Relaxed surfaces of TcZr3TiHfSe12 (P1)

Miller indices refer to the conventional cell with roughly a = 7.4 Å, b = 11.1 Å, c = 7.2 Å, alpha = 59.0°, beta = 75.0°, gamma = 59.9°. A slab's termination, or an adsorbate's site, needn't be the most stable one. Unless it was free, the lattice is the bulk crystal's, which may come from another functional.

A (001) slab (4 Hf, 48 Se, 4 Tc, 4 Ti and 12 Zr atoms), relaxed in r2SCAN+rVV10 with the first 24 atoms held:
72
Lattice="9.7728 0 0 2.7599 14.5441 0 0 0 24.3381" pbc="T T F"
Se 9.115 1.946 10.646
Se 3.439 6.792 10.599
Se 10.495 9.218 10.646
Se 4.819 14.064 10.599
Se 5.547 0.805 10.681
Se 2.876 3.263 10.662
Se 6.204 4.449 10.669
Se 9.814 5.707 10.664
Se 6.927 8.077 10.681
Se 4.256 10.536 10.662
Se 7.584 11.721 10.669
Se 11.194 12.98 10.664
Se 7.635 0.444 13.688
Se 1.423 1.61 13.657
Se 4.969 2.891 13.738
Se 8.322 3.983 13.672
Se 2.186 5.223 13.708
Se 5.536 6.398 13.709
Se 9.015 7.716 13.688
Se 2.802 8.882 13.657
Se 6.349 10.164 13.738
Se 9.702 11.255 13.672
Se 3.566 12.495 13.708
Se 6.916 13.67 13.709
Se 7.776 0.379 7.549
Se 4.825 2.877 7.527
Se 8.388 4.041 7.503
Se 5.513 6.408 7.519
Se 9.156 7.651 7.549
Se 6.205 10.149 7.527
Se 9.768 11.313 7.503
Se 6.893 13.68 7.519
Se 1.348 1.553 7.552
Se 2.169 5.322 7.579
Se 2.728 8.825 7.552
Se 3.549 12.594 7.579
Ti 9.761 0.035 9.13
Hf 3.467 1.171 9.077
Zr 6.959 2.432 9.083
Zr 0.769 3.672 9.098
Tc 4.176 4.842 9.097
Zr 7.654 6.044 9.098
Ti 11.141 7.307 9.13
Hf 4.846 8.443 9.077
Zr 8.339 9.704 9.083
Zr 2.148 10.944 9.098
Tc 5.556 12.114 9.097
Zr 9.034 13.316 9.098
Zr 9.768 0.005 15.248
Tc 6.984 2.414 15.234
Hf 7.65 6.014 15.245
Zr 11.148 7.277 15.248
Tc 8.363 9.686 15.234
Hf 9.03 13.286 15.245
Zr 3.573 1.241 15.264
Zr 0.69 3.612 15.257
Ti 4.176 4.877 15.267
Zr 4.953 8.513 15.264
Zr 2.07 10.884 15.257
Ti 5.556 12.15 15.267
Se 5.684 0.837 16.817
Se 9.007 2.02 16.831
Se 2.849 3.28 16.814
Se 6.244 4.359 16.753
Se 9.735 5.647 16.84
Se 3.531 6.786 16.808
Se 7.064 8.109 16.817
Se 10.387 9.292 16.831
Se 4.229 10.552 16.814
Se 7.624 11.631 16.753
Se 11.115 12.919 16.84
Se 4.911 14.058 16.808
